Relaxed structures: P4/mmm TaRu(101) on Fm-3m Rh(110)

3 cells of TaRu(101) on 4 of Rh(110), with [1-1-1] along [1-10]; the film is strained by +1.8% and −3.6% in the plane and +1.0% along its normal. The learned potential PET-MAD placed the film on the substrate, for up to three pairs of terminations. DFT then relaxed up to 6 Å on each side of the interface, with the rest of the substrate held and the rest of the film rigid, and the same atoms of each slab alone.

The interface (36 Rh, 18 Ru and 18 Ta atoms), relaxed in r2SCAN+rVV10:
72
Lattice="5.3662 0 0 0 7.589 0 0 0 38.4" pbc="T T F"
Rh 0.005 3.792 7.185
Rh 2.688 3.792 7.185
Rh 0.005 7.587 7.185
Rh 2.688 7.587 7.185
Rh 1.343 1.897 8.388
Rh 4.026 1.897 8.388
Rh 1.343 5.692 8.388
Rh 4.026 5.692 8.388
Rh 0.002 0.001 9.748
Rh 2.685 0.001 9.748
Rh 0.002 3.796 9.748
Rh 2.685 3.796 9.748
Rh 1.342 1.897 11.118
Rh 4.025 1.897 11.118
Rh 1.342 5.692 11.118
Rh 4.025 5.692 11.118
Rh 0 0 12.414
Rh 2.683 0 12.414
Rh 0 3.795 12.414
Rh 2.683 3.795 12.414
Rh 1.341 1.895 13.757
Rh 4.024 1.901 13.757
Rh 1.342 5.69 13.766
Rh 4.023 5.695 13.766
Rh 0.005 0.014 15.107
Rh 2.686 0 15.115
Rh 2.678 3.795 15.115
Rh 5.358 3.782 15.107
Rh 1.343 1.865 16.449
Rh 4.02 1.93 16.448
Rh 1.314 5.695 16.445
Rh 4.049 5.689 16.445
Rh 2.774 3.843 17.744
Rh 2.587 7.542 17.744
Rh 5.206 0.013 17.757
Rh 0.154 3.783 17.757
Ta 2.676 1.9 19.351
Ta 4.352 4.469 19.754
Ta 1.007 6.922 19.758
Ru 5.362 1.9 19.974
Ru 1.663 4.428 20.046
Ru 3.697 6.964 20.049
Ru 1.796 0.631 22.084
Ta 4.464 0.661 22.062
Ta 0.894 3.145 22.059
Ru 3.556 3.177 22.082
Ta 2.682 5.697 22.108
Ru 5.363 5.698 22.158
Ru 0.016 1.888 24.247
Ru 1.802 4.406 24.264
Ru 3.594 6.959 24.265
Ta 2.717 1.876 24.446
Ta 4.505 4.396 24.441
Ta 0.929 6.941 24.442
Ru 2.202 0.359 26.699
Ta 4.885 0.359 26.699
Ta 1.308 2.889 26.699
Ru 3.991 2.889 26.699
Ru 0.413 5.418 26.699
Ta 3.096 5.418 26.699
Ru 0.455 1.594 28.979
Ta 3.134 1.6 28.985
Ru 2.244 4.124 28.979
Ta 4.923 4.13 28.985
Ta 1.345 6.66 28.985
Ru 4.032 6.654 28.979
Ru 2.244 0.329 31.051
Ru 4.033 2.858 31.051
Ru 0.456 5.388 31.051
Ta 4.925 0.34 31.291
Ta 1.348 2.87 31.291
Ta 3.137 5.4 31.291

The strained slab of P4/mmm TaRu(101) alone (18 Ru and 18 Ta atoms), relaxed in r2SCAN+rVV10:
36
Lattice="5.3662 0 0 0 7.589 0 0 0 25.6" pbc="T T F"
Ta 2.278 2.175 6.967
Ta 4.066 4.704 6.967
Ta 0.489 7.234 6.967
Ru 4.962 2.172 7.253
Ru 1.385 4.702 7.253
Ru 3.174 7.232 7.253
Ru 1.377 0.913 9.301
Ta 4.061 0.915 9.304
Ta 0.484 3.445 9.304
Ru 3.166 3.442 9.301
Ta 2.273 5.975 9.304
Ru 4.955 5.972 9.301
Ru 4.986 2.164 11.466
Ru 1.409 4.694 11.466
Ru 3.197 7.223 11.466
Ta 2.318 2.147 11.691
Ta 4.107 4.677 11.691
Ta 0.53 7.207 11.691
Ru 1.818 0.608 13.925
Ta 4.501 0.608 13.925
Ta 0.924 3.138 13.925
Ru 3.607 3.138 13.925
Ru 0.029 5.667 13.925
Ta 2.712 5.667 13.925
Ru 0.071 1.843 16.204
Ta 2.75 1.849 16.211
Ru 1.86 4.373 16.204
Ta 4.539 4.379 16.211
Ta 0.961 6.909 16.211
Ru 3.648 6.902 16.204
Ru 1.86 0.577 18.276
Ru 3.649 3.107 18.276
Ru 0.071 5.637 18.276
Ta 4.541 0.589 18.516
Ta 0.964 3.119 18.516
Ta 2.753 5.649 18.516
